Relaxed point defects in BiAlO3 (R3c)

Each is one defect in a periodic cell, named by the atoms that it adds and removes. Nearby atoms may have rearranged, and its site needn't be the most stable one. Unless it was free, the lattice is the bulk crystal's, which may come from another functional.

O in place of one Bi atom (Al16Bi15O49, charge -1), loosely relaxed in r2SCAN+rVV10:
80
Lattice="-5.3555 -9.276 0 -10.711 0 0 -5.3555 -3.092 -8.8485" pbc="T T T"
O -11.619 -12.257 -8.759
Al -13.474 -10.701 -8.197
Al -18.848 -10.891 -8.096
Al -10.676 -6.167 -8.128
Al -16.064 -6.14 -8.097
O -11.904 -11.62 -7.479
O -17.225 -11.383 -7.159
O -8.288 -9.245 -7.158
O -17.313 -7.256 -7.182
O -11.92 -7.182 -7.152
O -9.197 -6.793 -7.172
O -10.971 -4.563 -7.179
O -9.249 -2.539 -7.197
O -13.561 -9.246 -7.139
O -14.558 -6.842 -7.137
O -5.573 -4.773 -6.907
O -14.533 -2.577 -6.944
Bi -13.426 -4.573 -6.754
Bi -7.942 -4.637 -6.761
Bi -16.05 -9.279 -6.708
Bi -10.676 -9.201 -6.725
Al -5.28 -3.173 -5.959
Al -13.366 -7.729 -5.912
Al -8.004 -7.732 -5.941
Al -10.676 -3.093 -5.93
O -10.559 -10.788 -4.997
O -17.476 -8.767 -4.955
O -9.521 -8.341 -4.99
O -7.732 -6.148 -4.969
O -9.446 -4.123 -4.968
O -12.232 -3.657 -4.976
O -6.883 -3.612 -5.022
O -15.799 -10.8 -4.941
O -12.094 -8.689 -4.941
O -14.857 -8.361 -4.929
O -13.131 -6.141 -4.932
O -14.812 -4.115 -4.85
Bi -16.005 -6.153 -4.561
Bi -18.742 -10.825 -4.544
Bi -13.373 -10.766 -4.476
Bi -10.761 -6.166 -4.538
Al -8.015 -4.602 -3.753
Al -16.066 -9.29 -3.66
Al -10.703 -9.253 -3.685
Al -13.375 -4.646 -3.688
O -10.915 -7.639 -2.782
O -11.847 -5.199 -2.757
O -6.49 -5.199 -2.805
O -8.21 -3.029 -2.762
O -11.962 -1.056 -2.752
O -14.577 -9.901 -2.7
O -9.186 -9.841 -2.713
O -5.597 -7.674 -2.742
O -14.6 -5.673 -2.708
O -9.216 -5.647 -2.747
O -2.922 -3.056 -2.734
O -6.606 -0.951 -2.704
Bi -7.987 -7.59 -2.415
Bi -5.36 -3.089 -2.297
Bi -13.487 -7.726 -2.236
Bi -10.673 -3.036 -2.243
Al -10.702 -6.205 -1.518
Al -5.357 -6.222 -1.461
Al -2.636 -1.615 -1.536
Al -8.065 -1.517 -1.446
O -9.449 -7.255 -0.58
O -12.195 -6.806 -0.552
O -6.951 -6.693 -0.601
O -5.109 -4.574 -0.55
O -7.637 -9.24 -0.489
O -14.772 -7.127 -0.495
O -10.453 -4.66 -0.52
O -12.12 -2.599 -0.514
O -6.746 -2.523 -0.521
O -9.452 -2.29 -0.491
O -4.146 -2.103 -0.527
O -13.135 -9.26 -0.445
Bi -10.787 -9.264 -0.105
Bi -13.37 -4.725 -0.113
Bi -8.076 -4.491 -0.107

O in place of one Bi atom (Al16Bi15O49, charge -3), loosely relaxed in r2SCAN+rVV10:
80
Lattice="-5.3555 -9.276 0 -10.711 0 0 -5.3555 -3.092 -8.8485" pbc="T T T"
Al -13.533 -10.717 -8.278
Al -18.805 -10.913 -8.116
Al -10.677 -6.198 -8.145
Al -16.04 -6.144 -8.101
O -13.808 -9.128 -7.28
O -6.28 -2.816 -7.326
O -17.186 -11.435 -7.228
O -18.896 -9.268 -7.161
O -17.307 -7.239 -7.188
O -11.947 -7.232 -7.203
O -9.214 -6.856 -7.182
O -14.532 -6.778 -7.178
O -10.964 -4.62 -7.178
O -9.298 -2.557 -7.197
O -12.287 -10.845 -6.977
O -14.404 -2.598 -6.891
Bi -10.651 -9.197 -6.788
O -16.208 -4.883 -6.801
Bi -13.345 -4.616 -6.785
Bi -7.793 -4.545 -6.824
Bi -16.122 -9.307 -6.743
Al -13.411 -7.742 -5.959
Al -8.007 -7.711 -5.93
Al -5.181 -3.186 -5.907
Al -10.678 -3.117 -5.944
O -15.88 -10.802 -4.955
O -10.464 -10.794 -4.993
O -12.131 -8.776 -5.045
O -14.887 -8.366 -4.962
O -9.522 -8.32 -4.972
O -13.132 -6.174 -4.955
O -7.716 -6.131 -4.976
O -9.435 -4.092 -4.96
O -12.211 -3.706 -4.995
O -17.499 -8.72 -4.921
O -6.854 -3.628 -4.937
O -14.787 -4.119 -4.787
Bi -16.027 -6.153 -4.565
Bi -18.759 -10.839 -4.541
Bi -13.373 -10.834 -4.535
Bi -10.691 -6.146 -4.547
Al -16.069 -9.28 -3.688
Al -10.729 -9.28 -3.748
Al -13.352 -4.657 -3.687
Al -8.024 -4.639 -3.736
O -9.259 -9.91 -2.778
O -10.989 -7.675 -2.82
O -9.252 -5.679 -2.777
O -11.832 -5.205 -2.787
O -6.475 -5.195 -2.789
O -6.638 -1.004 -2.782
O -14.615 -9.933 -2.723
O -5.581 -7.679 -2.73
O -14.573 -5.67 -2.683
O -8.271 -3.071 -2.728
O -2.852 -3.045 -2.711
O -12.006 -0.953 -2.721
Bi -7.95 -7.812 -2.35
Bi -5.325 -3.106 -2.309
Bi -13.493 -7.752 -2.243
Bi -10.682 -2.965 -2.24
Al -10.73 -6.186 -1.562
Al -5.365 -6.234 -1.467
Al -8.061 -1.533 -1.479
Al -2.644 -1.52 -1.458
O -7.983 -9.176 -0.567
O -9.559 -7.179 -0.571
O -12.231 -6.781 -0.594
O -6.961 -6.712 -0.61
O -10.498 -4.608 -0.553
O -5.115 -4.601 -0.556
O -13.127 -9.259 -0.508
O -14.791 -7.15 -0.473
O -6.739 -2.53 -0.549
O -9.469 -2.244 -0.497
O -4.153 -2.171 -0.529
O -12.119 -2.504 -0.444
Bi -8.11 -4.539 -0.155
Bi -10.661 -9.284 -0.137
Bi -13.367 -4.706 -0.096

O in place of one Bi atom (Al16Bi15O49, charge -5), loosely relaxed in r2SCAN+rVV10:
80
Lattice="-5.3555 -9.276 0 -10.711 0 0 -5.3555 -3.092 -8.8485" pbc="T T T"
Al -10.755 -6.179 -8.162
Al -12.935 -11.154 -8.074
Al -18.77 -10.887 -8.119
Al -16.045 -6.153 -8.134
O -6.508 -3.328 -7.843
O -17.17 -11.426 -7.189
O -13.74 -9.206 -7.174
O -17.327 -7.186 -7.184
O -11.965 -7.212 -7.163
O -14.533 -6.877 -7.25
O -9.248 -6.873 -7.202
O -10.875 -4.589 -7.22
O -9.16 -2.597 -7.176
O -18.851 -9.257 -7.129
O -14.571 -2.502 -6.997
Bi -7.962 -4.645 -6.886
Bi -16.062 -9.325 -6.713
Bi -10.651 -9.113 -6.738
O -15.942 -4.941 -6.744
Bi -13.656 -4.616 -6.737
O -12.002 -10.783 -6.553
Al -5.514 -3.02 -6.297
Al -13.406 -7.731 -5.943
Al -7.969 -7.716 -5.897
Al -10.722 -3.152 -5.94
O -15.806 -10.812 -4.979
O -14.888 -8.343 -4.95
O -13.26 -6.151 -4.966
O -9.474 -4.128 -4.967
O -12.189 -3.749 -4.976
O -6.883 -3.643 -5.049
O -17.461 -8.719 -4.909
O -12.101 -8.653 -4.94
O -9.493 -8.221 -4.927
O -7.711 -6.14 -4.945
O -10.349 -10.718 -4.849
O -14.751 -4.007 -4.809
Bi -13.322 -10.779 -4.602
Bi -16.026 -6.078 -4.556
Bi -10.742 -6.11 -4.556
Bi -2.814 -1.644 -4.594
Al -8.054 -4.622 -3.775
Al -16.084 -9.242 -3.663
Al -10.695 -9.24 -3.709
Al -13.381 -4.625 -3.687
O -9.176 -9.823 -2.798
O -10.945 -7.661 -2.763
O -9.322 -5.612 -2.826
O -11.906 -5.236 -2.772
O -8.246 -3.039 -2.779
O -14.584 -9.875 -2.716
O -5.531 -7.652 -2.712
O -14.623 -5.597 -2.675
O -6.555 -5.2 -2.745
O -2.861 -3.006 -2.731
O -11.937 -0.971 -2.677
O -6.6 -0.977 -2.746
Bi -8.082 -7.739 -2.304
Bi -5.427 -3.121 -2.307
Bi -10.682 -2.913 -2.267
Bi -13.494 -7.786 -2.241
Al -10.772 -6.154 -1.564
Al -5.341 -6.25 -1.456
Al -8.055 -1.537 -1.465
Al -2.646 -1.531 -1.518
O -8.165 -9.178 -0.665
O -9.481 -7.019 -0.624
O -10.521 -4.583 -0.562
O -6.768 -2.556 -0.566
O -4.182 -2.155 -0.571
O -13.124 -9.234 -0.515
O -14.722 -7.093 -0.483
O -6.807 -6.866 -0.459
O -12.2 -6.782 -0.546
O -5.151 -4.606 -0.546
O -12.162 -2.564 -0.483
O -9.513 -2.201 -0.529
Bi -10.545 -9.23 -0.117
Bi -8.183 -4.849 -0.105
Bi -13.395 -4.712 -0.085

O in place of one Bi atom (Al16Bi15O49, charge -2, atomic moments summing to 0.9 μB), loosely relaxed in r2SCAN+rVV10:
80
Lattice="-5.3555 -9.276 0 -10.711 0 0 -5.3555 -3.092 -8.8485" pbc="T T T"
Al -13.567 -10.721 -8.311
Al -18.821 -10.909 -8.126
Al -10.681 -6.188 -8.145
Al -16.046 -6.141 -8.101
O -6.154 -2.772 -7.401
O -13.773 -9.153 -7.265
O -17.21 -11.42 -7.217
O -8.244 -9.252 -7.165
O -17.317 -7.25 -7.192
O -11.937 -7.219 -7.183
O -14.538 -6.785 -7.166
O -9.197 -6.806 -7.168
O -10.954 -4.602 -7.183
O -9.303 -2.53 -7.196
O -12.229 -10.928 -7.075
O -14.431 -2.62 -6.919
Bi -10.63 -9.153 -6.754
O -16.239 -4.877 -6.797
Bi -7.88 -4.651 -6.765
Bi -13.322 -4.628 -6.774
Bi -16.094 -9.318 -6.744
Al -13.405 -7.748 -5.947
Al -7.996 -7.721 -5.93
Al -5.174 -3.201 -5.87
Al -10.68 -3.106 -5.944
O -10.458 -10.791 -5.007
O -12.128 -8.779 -5.037
O -14.889 -8.369 -4.957
O -9.528 -8.312 -4.986
O -7.72 -6.121 -4.995
O -9.419 -4.1 -4.986
O -12.196 -3.719 -4.99
O -6.853 -3.611 -4.974
O -15.865 -10.801 -4.946
O -17.507 -8.736 -4.922
O -13.137 -6.182 -4.938
O -14.774 -4.129 -4.785
Bi -16.009 -6.158 -4.552
Bi -18.747 -10.852 -4.522
Bi -13.384 -10.836 -4.514
Bi -10.71 -6.146 -4.524
Al -16.071 -9.278 -3.685
Al -10.738 -9.284 -3.74
Al -13.349 -4.653 -3.68
Al -8.021 -4.633 -3.731
O -9.257 -9.906 -2.789
O -10.994 -7.676 -2.816
O -9.254 -5.667 -2.781
O -11.841 -5.205 -2.774
O -6.476 -5.186 -2.794
O -6.635 -1.013 -2.773
O -14.601 -9.936 -2.736
O -5.588 -7.671 -2.738
O -14.582 -5.671 -2.679
O -8.267 -3.06 -2.745
O -2.85 -3.045 -2.7
O -12.008 -0.959 -2.727
Bi -7.951 -7.807 -2.358
Bi -5.32 -3.102 -2.311
Bi -13.491 -7.75 -2.239
Bi -10.696 -2.967 -2.229
Al -10.736 -6.18 -1.563
Al -5.371 -6.232 -1.457
Al -8.061 -1.529 -1.467
Al -2.645 -1.509 -1.447
O -7.979 -9.159 -0.579
O -9.577 -7.172 -0.576
O -12.241 -6.769 -0.584
O -6.979 -6.699 -0.618
O -13.114 -9.259 -0.5
O -14.803 -7.162 -0.478
O -10.493 -4.609 -0.548
O -5.105 -4.6 -0.538
O -6.741 -2.538 -0.549
O -9.468 -2.248 -0.497
O -4.16 -2.157 -0.526
O -12.126 -2.51 -0.441
Bi -8.117 -4.55 -0.159
Bi -10.681 -9.278 -0.137
Bi -13.351 -4.702 -0.129

O in place of one Bi atom (Al16Bi15O49, charge -4, atomic moments summing to 0.9 μB), loosely relaxed in r2SCAN+rVV10:
80
Lattice="-5.3555 -9.276 0 -10.711 0 0 -5.3555 -3.092 -8.8485" pbc="T T T"
Al -10.709 -6.178 -8.163
Al -18.779 -10.901 -8.12
Al -13.185 -10.905 -8.089
Al -16.043 -6.179 -8.128
O -6.385 -2.996 -7.694
O -13.775 -9.154 -7.267
O -17.177 -11.434 -7.202
O -17.311 -7.261 -7.208
O -11.95 -7.24 -7.203
O -9.228 -6.878 -7.205
O -14.526 -6.801 -7.205
O -10.956 -4.615 -7.181
O -9.227 -2.56 -7.153
O -18.866 -9.273 -7.15
Bi -7.785 -4.61 -6.902
O -14.499 -2.533 -6.95
Bi -10.637 -9.128 -6.785
O -16.23 -4.956 -6.784
Bi -13.449 -4.587 -6.771
Bi -16.082 -9.331 -6.734
O -12.156 -10.735 -6.57
Al -5.35 -3.047 -6.065
Al -13.4 -7.739 -5.954
Al -7.98 -7.722 -5.927
Al -10.693 -3.142 -5.938
O -12.092 -8.701 -4.988
O -14.859 -8.38 -4.958
O -9.484 -8.313 -4.959
O -13.168 -6.15 -4.982
O -7.722 -6.133 -4.988
O -12.248 -3.703 -5.008
O -6.902 -3.616 -5.015
O -15.853 -10.817 -4.945
O -10.376 -10.809 -4.87
O -17.462 -8.708 -4.92
O -14.827 -4.099 -4.876
O -9.499 -4.121 -4.922
Bi -8.106 -10.836 -4.566
Bi -16.036 -6.119 -4.59
Bi -10.712 -6.135 -4.551
Bi -13.394 -10.801 -4.545
Al -8.055 -4.637 -3.77
Al -16.084 -9.256 -3.665
Al -10.714 -9.271 -3.729
Al -13.383 -4.641 -3.71
O -9.227 -9.86 -2.769
O -10.953 -7.675 -2.783
O -9.269 -5.668 -2.786
O -11.86 -5.212 -2.799
O -6.518 -5.202 -2.794
O -6.628 -0.991 -2.752
O -14.617 -9.9 -2.692
O -5.551 -7.672 -2.708
O -14.596 -5.635 -2.705
O -8.277 -3.064 -2.745
O -2.893 -3.029 -2.75
O -11.988 -0.964 -2.698
Bi -8.014 -7.786 -2.283
Bi -5.388 -3.104 -2.321
Bi -10.672 -2.936 -2.26
Bi -13.484 -7.774 -2.243
Al -10.724 -6.178 -1.559
Al -5.342 -6.242 -1.48
Al -8.063 -1.528 -1.452
Al -2.662 -1.544 -1.5
O -8.091 -9.216 -0.59
O -9.487 -7.133 -0.577
O -12.19 -6.787 -0.572
O -10.498 -4.597 -0.567
O -5.14 -4.605 -0.569
O -4.19 -2.173 -0.563
O -13.13 -9.241 -0.504
O -14.732 -7.096 -0.485
O -6.855 -6.788 -0.506
O -6.774 -2.558 -0.549
O -12.158 -2.523 -0.451
O -9.504 -2.22 -0.506
Bi -10.547 -9.22 -0.13
Bi -13.389 -4.737 -0.104
Bi -8.119 -4.666 -0.137

Al in place of one O atom (Al17Bi16O47, charge +1), loosely relaxed in r2SCAN+rVV10:
80
Lattice="-5.3555 -9.276 0 -10.711 0 0 -5.3555 -3.092 -8.8485" pbc="T T T"
Al -18.744 -10.822 -8.212
Al -16.131 -6.244 -8.248
Al -13.356 -10.877 -8.058
Al -10.726 -6.195 -8.146
O -17.426 -7.249 -7.302
O -14.744 -7.1 -7.258
O -17.297 -11.482 -7.227
O -13.496 -9.257 -7.201
O -9.287 -6.914 -7.217
O -14.665 -2.661 -7.208
O -11.862 -11.435 -7.148
O -8.329 -9.353 -7.144
O -12.046 -7.076 -7.091
O -10.748 -4.585 -7.138
Bi -13.227 -4.454 -7.066
O -14.762 -11.557 -7.045
O -5.708 -4.682 -7.039
Bi -15.86 -9.331 -6.844
Bi -10.675 -9.277 -6.782
Bi -7.991 -4.886 -6.489
Al -8.092 -7.878 -6.111
Al -13.295 -7.84 -5.911
Al -10.716 -3.057 -5.882
Al -5.42 -2.988 -5.863
Bi -15.268 -5.797 -5.438
O -12.299 -3.757 -5.053
O -10.428 -10.672 -5.036
O -14.816 -8.527 -5.019
O -9.546 -8.257 -4.977
O -16.165 -10.735 -4.898
O -12.123 -8.827 -4.947
O -6.842 -8.362 -4.853
O -9.509 -3.967 -4.788
O -6.908 -3.547 -4.824
O -13.12 -6.387 -4.634
O -4.213 -3.751 -4.626
Bi -13.401 -10.747 -4.514
Bi -10.712 -6.175 -4.545
Bi -13.351 -1.575 -4.509
Al -6.498 -6.759 -4.068
Al -16.072 -9.268 -3.694
Al -10.736 -9.287 -3.736
Al -13.342 -4.582 -3.645
Al -8.11 -4.473 -3.593
O -6.677 -5.408 -2.87
O -10.995 -7.666 -2.77
O -16.213 -7.624 -2.829
O -9.295 -5.69 -2.808
O -11.827 -5.117 -2.766
O -6.633 -1.089 -2.803
O -17.424 -10.067 -2.66
O -14.631 -9.915 -2.711
O -9.319 -9.908 -2.706
O -13.498 -2.963 -2.736
O -14.564 -5.491 -2.535
O -8.321 -3.067 -2.524
Bi -13.442 -7.628 -2.403
Bi -5.293 -3.144 -2.394
Bi -10.697 -3.028 -2.338
Bi -8.272 -7.854 -2.172
Al -5.383 -6.225 -1.538
Al -10.762 -6.12 -1.543
Al -8.026 -1.522 -1.472
Al -2.699 -1.544 -1.457
O -10.462 -4.518 -0.666
O -13.11 -9.193 -0.587
O -6.897 -6.921 -0.585
O -12.299 -6.674 -0.595
O -4.173 -2.315 -0.594
O -14.896 -7.26 -0.508
O -9.566 -7.132 -0.506
O -5.38 -4.668 -0.515
O -12.136 -2.52 -0.533
O -8.045 -9.265 -0.42
O -6.8 -2.494 -0.435
O -9.54 -2.046 -0.39
Bi -13.426 -4.582 -0.236
Bi -16.059 -9.249 -0.113
Bi -7.924 -4.631 -0.133
Bi -5.303 -0.025 -0.047

Al in place of one O atom (Al17Bi16O47, charge +3), relaxed in r2SCAN+rVV10:
80
Lattice="-5.3555 -9.276 0 -10.711 0 0 -5.3555 -3.092 -8.8485" pbc="T T T"
Al -18.776 -10.852 -8.195
Al -16.043 -6.228 -8.17
Al -10.698 -6.214 -8.13
Al -13.387 -10.86 -8.031
O -17.374 -7.272 -7.288
O -14.697 -2.612 -7.257
O -17.359 -11.561 -7.189
O -8.337 -9.353 -7.19
O -13.627 -9.191 -7.207
O -11.985 -7.16 -7.181
O -9.24 -6.888 -7.187
O -11.889 -11.404 -7.142
O -14.636 -6.774 -7.083
O -10.852 -4.609 -7.115
O -14.802 -11.541 -7.027
O -5.614 -4.689 -6.995
Bi -15.903 -9.409 -6.821
Bi -10.698 -9.317 -6.789
Bi -13.23 -4.454 -6.847
Bi -7.852 -4.901 -6.541
Al -8.087 -7.919 -6.138
Al -13.321 -7.735 -5.996
Al -5.376 -3.028 -5.91
Al -10.68 -3.059 -5.836
O -10.419 -10.721 -5.007
O -12.152 -8.749 -4.973
O -14.88 -8.391 -5.002
O -9.566 -8.296 -5.003
Bi -15.493 -6.051 -5.045
O -12.207 -3.698 -4.966
O -16.171 -10.652 -4.909
O -13.231 -6.156 -4.947
O -14.744 -3.975 -4.95
O -6.866 -3.463 -4.866
O -6.971 -8.315 -4.781
O -9.478 -3.973 -4.798
Bi -10.596 -6.2 -4.581
Bi -13.424 -10.635 -4.525
Bi -13.343 -1.596 -4.476
Al -7.082 -6.666 -3.881
Al -10.741 -9.283 -3.758
Al -16.172 -9.165 -3.689
Al -13.274 -4.634 -3.678
Al -7.996 -4.287 -3.689
O -8.765 -5.939 -3.333
O -5.748 -7.517 -2.86
O -6.539 -5.17 -2.853
O -10.842 -7.646 -2.757
O -11.71 -5.211 -2.78
O -6.702 -0.984 -2.817
O -9.38 -10.012 -2.668
O -14.696 -9.779 -2.694
O -14.543 -5.624 -2.719
O -13.52 -3.046 -2.735
O -17.464 -10.096 -2.638
O -8.349 -2.99 -2.561
Bi -13.449 -7.737 -2.35
Bi -10.691 -3.019 -2.297
Bi -5.32 -3.041 -2.327
Bi -8.357 -8.079 -2.072
Al -5.387 -6.188 -1.597
Al -8.046 -1.518 -1.452
Al -10.861 -6.213 -1.423
Al -2.679 -1.632 -1.405
O -10.352 -4.586 -0.656
O -13.117 -9.218 -0.556
O -14.893 -7.295 -0.631
O -5.254 -4.65 -0.564
O -9.578 -7.148 -0.479
O -6.933 -6.818 -0.543
O -12.326 -6.74 -0.543
O -12.103 -2.58 -0.502
O -6.717 -2.452 -0.511
O -4.135 -2.323 -0.525
O -9.558 -2.048 -0.445
O -8.029 -9.327 -0.34
Bi -7.862 -4.709 -0.18
Bi -2.729 -4.582 -0.201
Bi -16.075 -9.268 -0.118
Bi -5.363 -0.101 -0.008

Al in place of one O atom (Al17Bi16O47, charge +5), loosely relaxed in r2SCAN+rVV10:
80
Lattice="-5.3555 -9.276 0 -10.711 0 0 -5.3555 -3.092 -8.8485" pbc="T T T"
Al -16.087 -6.221 -8.211
Al -18.789 -10.794 -8.129
Al -10.74 -6.197 -8.11
Al -13.393 -10.815 -7.98
O -17.32 -7.266 -7.193
O -9.221 -6.754 -7.189
O -14.703 -2.544 -7.168
O -17.328 -11.493 -7.119
O -11.922 -11.504 -7.133
O -13.654 -9.215 -7.097
O -8.345 -9.245 -7.13
O -11.96 -7.174 -7.061
O -14.646 -6.766 -7.076
O -10.909 -4.589 -7.117
O -5.63 -4.7 -7.046
O -9.307 -2.512 -6.995
Bi -13.245 -4.343 -6.916
Bi -8.007 -4.52 -6.795
Bi -15.987 -9.284 -6.711
Bi -10.649 -9.299 -6.732
Al -8.108 -7.729 -6
Al -13.336 -7.774 -5.911
Al -5.374 -3.016 -5.895
Al -10.688 -3.07 -5.798
Bi -15.542 -5.992 -5.233
O -9.607 -8.282 -5.003
O -14.789 -4.019 -4.955
O -6.862 -3.626 -4.969
O -15.975 -10.734 -4.867
O -10.458 -10.746 -4.918
O -14.883 -8.378 -4.947
O -13.299 -6.179 -4.868
O -7.928 -6.143 -4.896
O -12.238 -3.698 -4.945
O -12.147 -8.682 -4.823
O -6.852 -8.484 -4.768
O -9.531 -4.162 -4.754
Bi -10.84 -6.197 -4.693
Bi -18.703 -10.819 -4.475
Bi -13.367 -10.64 -4.447
Al -6.802 -6.936 -3.778
Al -7.94 -4.429 -3.825
Al -10.717 -9.245 -3.713
Al -13.38 -4.601 -3.657
Al -16.083 -9.285 -3.638
O -11.836 -5.237 -2.756
O -2.955 -2.997 -2.76
O -9.273 -9.858 -2.682
O -14.579 -9.824 -2.674
O -5.589 -7.668 -2.705
O -10.646 -7.489 -2.736
O -6.861 -5.437 -2.721
O -8.288 -3.057 -2.67
O -6.594 -0.979 -2.679
O -14.65 -5.585 -2.638
O -12.017 -0.949 -2.645
Bi -13.601 -7.589 -2.349
Bi -10.686 -3.04 -2.322
Bi -5.367 -3.035 -2.281
Bi -8.419 -7.958 -2.019
Al -5.44 -6.2 -1.474
Al -2.691 -1.61 -1.456
Al -10.939 -6.192 -1.375
Al -8.061 -1.534 -1.432
O -10.378 -4.612 -0.641
O -4.222 -2.228 -0.56
O -14.889 -7.259 -0.531
O -12.346 -6.793 -0.505
O -5.306 -4.637 -0.499
O -12.183 -2.601 -0.484
O -6.806 -2.526 -0.45
O -9.601 -2.107 -0.507
O -13.157 -9.302 -0.379
O -7.959 -9.307 -0.395
O -9.582 -7.146 -0.401
O -6.922 -6.831 -0.429
Bi -16.079 -9.23 -0.117
Bi -7.878 -4.684 -0.106
Bi -2.756 -4.567 -0.105
Bi -5.474 -0.042 -0.028

Al in place of one O atom (Al17Bi16O47, charge -3), loosely relaxed in r2SCAN+rVV10:
80
Lattice="-5.3555 -9.276 0 -10.711 0 0 -5.3555 -3.092 -8.8485" pbc="T T T"
Al -18.772 -10.916 -8.219
Al -10.701 -6.229 -8.181
Al -13.424 -10.848 -8.095
Al -16.072 -6.228 -8.116
O -8.437 -9.351 -7.376
O -17.329 -7.42 -7.341
O -9.177 -6.807 -7.272
O -14.682 -2.667 -7.262
O -17.296 -11.42 -7.163
O -13.536 -9.209 -7.163
O -10.833 -4.59 -7.164
O -11.934 -11.449 -7.144
O -11.933 -7.106 -7.079
O -14.626 -6.741 -7.062
O -14.751 -11.624 -7.019
O -5.67 -4.665 -7.018
Bi -10.845 -9.252 -6.922
Bi -16 -9.408 -6.8
Bi -13.35 -4.717 -6.728
Bi -8.007 -4.814 -6.604
Al -8.056 -8.034 -6.234
Al -13.371 -7.71 -5.961
Al -5.383 -3.064 -5.907
Al -10.694 -3.082 -5.839
O -9.642 -8.436 -5.208
O -17.592 -8.983 -5.101
O -10.43 -10.761 -5.029
O -14.916 -8.404 -4.992
O -12.186 -3.747 -4.991
O -12.181 -8.74 -4.927
O -13.203 -6.155 -4.908
O -14.732 -3.96 -4.932
O -15.918 -10.806 -4.801
Bi -10.421 -6.256 -4.668
Bi -15.89 -6.224 -4.74
O -9.493 -3.927 -4.739
O -6.804 -3.379 -4.698
Al -7.702 -6.425 -4.57
Bi -13.438 -1.663 -4.612
Bi -13.443 -10.719 -4.549
Al -10.706 -9.277 -3.827
Al -16.135 -9.26 -3.698
Al -13.302 -4.675 -3.708
Al -7.982 -4.341 -3.514
O -9.241 -9.955 -2.827
O -10.687 -7.645 -2.817
O -5.549 -7.573 -2.834
O -6.595 -0.979 -2.785
O -14.6 -9.736 -2.661
O -11.775 -5.187 -2.74
O -13.395 -3.043 -2.737
O -17.352 -10.085 -2.584
O -14.517 -5.555 -2.558
O -8.373 -2.858 -2.605
Bi -5.359 -2.934 -2.453
Bi -8.131 -7.779 -2.377
Bi -13.448 -7.711 -2.367
O -9.123 -5.437 -2.355
O -6.55 -4.864 -2.336
Bi -10.783 -3.113 -2.346
Al -5.362 -6.162 -1.531
Al -10.695 -6.14 -1.494
Al -2.667 -1.528 -1.476
Al -8.045 -1.49 -1.433
O -13.03 -9.22 -0.557
O -14.854 -7.371 -0.648
O -12.246 -6.751 -0.616
O -6.903 -6.813 -0.557
O -6.719 -2.547 -0.559
O -4.163 -2.273 -0.617
O -10.459 -4.505 -0.527
O -12.108 -2.486 -0.473
O -9.573 -7.115 -0.353
Bi -8.011 -4.73 -0.361
O -9.517 -2.017 -0.379
O -8.043 -9.319 -0.342
O -5.075 -4.803 -0.293
Bi -13.441 -4.628 -0.308
Bi -10.786 -0.092 -0.107
Bi -10.588 -9.283 -0.027

Al in place of one O atom (Al17Bi16O47, charge +2, atomic moments summing to 0.8 μB), loosely relaxed in r2SCAN+rVV10:
80
Lattice="-5.3555 -9.276 0 -10.711 0 0 -5.3555 -3.092 -8.8485" pbc="T T T"
Al -18.756 -10.822 -8.208
Al -16.09 -6.21 -8.222
Al -10.717 -6.204 -8.15
Al -13.366 -10.879 -8.043
O -17.383 -7.243 -7.271
O -14.696 -2.612 -7.254
O -17.359 -11.564 -7.196
O -13.569 -9.251 -7.184
O -8.316 -9.338 -7.172
O -14.623 -6.913 -7.235
O -9.243 -6.886 -7.248
O -14.788 -11.587 -7.077
O -11.897 -11.463 -7.126
O -11.965 -7.187 -7.135
O -10.833 -4.602 -7.121
O -5.626 -4.708 -6.997
Bi -13.19 -4.41 -6.956
Bi -15.862 -9.372 -6.816
Bi -10.682 -9.291 -6.777
Bi -7.948 -4.89 -6.472
Al -8.094 -7.882 -6.123
Al -13.293 -7.798 -5.949
Al -10.679 -3.062 -5.861
Al -5.389 -3.024 -5.891
Bi -15.396 -5.948 -5.282
O -10.433 -10.714 -5.001
O -14.854 -8.418 -5.034
O -9.563 -8.274 -5.014
O -12.222 -3.708 -4.981
O -16.095 -10.703 -4.932
O -12.137 -8.805 -4.947
O -6.893 -8.429 -4.84
O -13.128 -6.257 -4.826
O -9.458 -3.984 -4.817
O -14.802 -3.856 -4.815
O -6.854 -3.592 -4.802
Bi -18.683 -10.817 -4.502
Bi -13.349 -10.762 -4.496
Bi -10.687 -6.165 -4.532
Al -6.711 -6.836 -3.988
Al -16.056 -9.259 -3.698
Al -10.729 -9.283 -3.738
Al -13.347 -4.59 -3.683
Al -8.108 -4.456 -3.577
O -10.947 -7.664 -2.773
O -5.582 -7.648 -2.815
O -9.324 -5.637 -2.783
O -6.716 -5.424 -2.846
O -6.608 -1.072 -2.778
O -17.38 -10.157 -2.674
O -14.59 -9.85 -2.735
O -9.285 -9.874 -2.717
O -14.627 -5.538 -2.672
O -11.883 -5.16 -2.741
O -2.887 -2.982 -2.737
O -8.307 -3.03 -2.54
Bi -13.419 -7.648 -2.379
Bi -5.262 -3.15 -2.397
Bi -10.693 -3.022 -2.312
Bi -8.338 -7.846 -2.118
Al -5.397 -6.218 -1.57
Al -10.773 -6.108 -1.525
Al -8.031 -1.512 -1.464
Al -2.706 -1.549 -1.458
O -13.118 -9.197 -0.57
O -14.87 -7.248 -0.578
O -12.28 -6.709 -0.571
O -5.348 -4.63 -0.587
O -10.464 -4.521 -0.617
O -4.225 -2.253 -0.599
O -9.579 -7.13 -0.491
O -6.891 -6.898 -0.537
O -12.165 -2.537 -0.518
O -9.594 -2.02 -0.469
O -8.027 -9.26 -0.437
O -6.85 -2.475 -0.372
Bi -13.365 -4.591 -0.221
Bi -16.076 -9.207 -0.144
Bi -7.906 -4.628 -0.139
Bi -5.313 -0.046 -0.055
